Relaxed structures: P213 PdGa(100) on Pm-3m TbZn(110)

3 cells of PdGa(100) on 4 of TbZn(110), with [011] along [001]; the film is strained by +2.6% and −3.3% in the plane and +0.5% along its normal. The learned potential PET-MAD placed the film on the substrate, for up to three pairs of terminations. DFT then relaxed up to 6 Å on each side of the interface, with the rest of the substrate held and the rest of the film rigid, and the same atoms of each slab alone.

The interface (30 Ga, 30 Pd, 20 Tb and 20 Zn atoms), relaxed in r2SCAN+rVV10:
100
Lattice="-7.0925 0 0 -3.5462 -10.0303 0 0 0 35.84" pbc="T T F"
Tb -7.095 -5.02 6.516
Tb -3.549 -5.02 6.516
Tb -3.549 -0.005 6.516
Tb -0.003 -0.005 6.516
Zn -8.868 -7.529 6.579
Zn -5.322 -7.529 6.579
Zn -5.322 -2.514 6.579
Zn -1.775 -2.514 6.579
Tb -7.09 -7.526 9.023
Tb -3.544 -7.526 9.023
Zn -8.862 -5.016 8.965
Zn -5.316 -5.016 8.965
Tb -7.09 -2.511 9.023
Tb -3.544 -2.511 9.023
Zn -5.316 0 8.965
Zn -1.769 0 8.965
Zn -8.866 -7.523 11.516
Zn -5.319 -7.523 11.516
Tb -7.092 -5.015 11.516
Tb -3.546 -5.015 11.516
Zn -5.319 -2.508 11.516
Zn -1.773 -2.508 11.516
Tb -3.546 0 11.516
Tb 0 0 11.516
Tb -7.063 -2.52 13.903
Tb -3.585 -2.449 13.928
Tb -7.125 -7.518 14.038
Zn -5.35 -10.019 14.073
Tb -3.482 -7.543 14.107
Zn -5.13 -5.059 14.101
Zn -1.961 -4.91 14.079
Zn -5.296 -0.04 14.121
Zn -1.768 -2.553 16.164
Zn -5.317 -2.466 16.318
Zn -5.307 -7.413 16.42
Tb -7.096 -4.976 16.364
Tb -7.14 -0.163 16.576
Tb -7.039 -9.956 16.715
Tb -3.551 -4.908 16.829
Zn -8.91 -7.487 16.959
Ga -2.188 -2.623 18.639
Pd -4.624 -8.434 18.657
Ga -5.689 -6.066 18.734
Pd -4.692 -1.723 18.681
Pd -8.354 -5.04 18.753
Ga -9.166 -9.364 18.853
Ga -6.376 -3.435 19.392
Ga -2.829 -6.771 19.548
Pd -7.407 -7.691 19.617
Pd -7.417 -1.023 19.647
Ga -2.711 -0.064 19.647
Pd -3.937 -4.339 19.71
Pd -4.895 -6.71 21.108
Pd -1.333 -3.346 21.069
Pd -4.853 -0.033 21.145
Ga -3.835 -9.037 21.172
Ga -7.372 -5.683 21.161
Ga -3.828 -2.34 21.184
Ga -6.724 -8.362 22.046
Pd -9.168 -7.412 22.075
Ga -3.188 -5.034 22.069
Pd -5.635 -4.06 22.088
Ga -6.729 -1.698 22.055
Pd -2.065 -0.73 22.116
Pd -4.6 -8.382 23.536
Pd -8.146 -5.046 23.523
Ga -9.198 -9.417 23.615
Ga -5.649 -6.072 23.612
Ga -2.099 -2.744 23.611
Pd -4.604 -1.705 23.55
Ga -2.728 -6.729 24.499
Ga -6.274 -3.386 24.499
Ga -2.728 -0.043 24.499
Pd -7.409 -7.689 24.555
Pd -3.862 -4.345 24.555
Pd -7.408 -1.002 24.555
Pd -4.89 -6.696 25.971
Pd -1.344 -3.353 25.971
Pd -4.89 -0.01 25.971
Ga -3.81 -8.999 26.061
Ga -7.356 -5.656 26.061
Ga -3.81 -2.312 26.061
Ga -6.731 -8.352 26.938
Pd -9.168 -7.37 26.916
Ga -3.185 -5.008 26.938
Pd -5.622 -4.027 26.916
Ga -6.731 -1.665 26.938
Pd -2.075 -0.683 26.916
Pd -4.591 -8.356 28.413
Pd -8.137 -5.013 28.413
Pd -4.591 -1.669 28.413
Ga -9.245 -9.404 28.636
Ga -5.698 -6.061 28.636
Ga -2.152 -2.717 28.636
Ga -6.364 -9.991 29.344
Pd -7.482 -7.714 29.279
Ga -2.818 -6.648 29.344
Pd -3.936 -4.371 29.279
Ga -6.364 -3.304 29.344
Pd -0.39 -1.027 29.279

The strained slab of P213 PdGa(100) alone (30 Ga and 30 Pd atoms), relaxed in r2SCAN+rVV10:
60
Lattice="-7.0925 0 0 -3.5462 -10.0303 0 0 0 24" pbc="T T F"
Ga -9.315 -9.286 6.739
Ga -5.769 -5.943 6.739
Ga -2.222 -2.599 6.739
Pd -4.575 -8.248 6.76
Pd -8.122 -4.906 6.76
Pd -4.575 -1.562 6.76
Ga -6.238 -9.996 7.403
Ga -2.692 -6.652 7.405
Ga -6.239 -3.309 7.404
Pd -7.414 -7.705 7.561
Pd -3.868 -4.361 7.561
Pd -7.414 -1.018 7.561
Pd -8.417 -9.999 9.082
Ga -3.852 -9.016 9.125
Pd -4.87 -6.656 9.082
Ga -7.398 -5.672 9.125
Pd -1.324 -3.312 9.081
Ga -3.852 -2.329 9.125
Ga -6.735 -8.335 9.984
Pd -9.186 -7.38 10.02
Ga -3.189 -4.991 9.984
Pd -5.64 -4.036 10.02
Ga -6.736 -1.648 9.984
Pd -2.094 -0.693 10.02
Ga -9.21 -9.407 11.545
Pd -4.623 -8.384 11.479
Ga -5.664 -6.064 11.545
Pd -8.169 -5.04 11.479
Ga -2.118 -2.72 11.545
Pd -4.623 -1.697 11.479
Ga -2.753 -6.717 12.434
Ga -6.3 -3.374 12.434
Ga -2.753 -0.031 12.434
Pd -7.434 -7.676 12.49
Pd -3.888 -4.333 12.49
Pd -7.434 -0.99 12.49
Pd -8.462 -10.028 13.906
Pd -4.916 -6.684 13.906
Pd -1.37 -3.341 13.906
Ga -3.835 -8.987 13.996
Ga -7.381 -5.644 13.996
Ga -3.835 -2.3 13.996
Ga -6.757 -8.34 14.873
Pd -9.193 -7.358 14.851
Ga -3.211 -4.996 14.873
Pd -5.647 -4.015 14.851
Ga -6.757 -1.653 14.873
Pd -2.101 -0.671 14.851
Pd -4.616 -8.344 16.348
Pd -8.162 -5 16.348
Pd -4.616 -1.657 16.348
Ga -9.27 -9.392 16.572
Ga -5.724 -6.049 16.572
Ga -2.178 -2.705 16.572
Pd -7.508 -7.702 17.215
Pd -3.961 -4.359 17.215
Pd -0.415 -1.015 17.215
Ga -6.389 -9.979 17.279
Ga -2.843 -6.636 17.279
Ga -6.389 -3.292 17.279
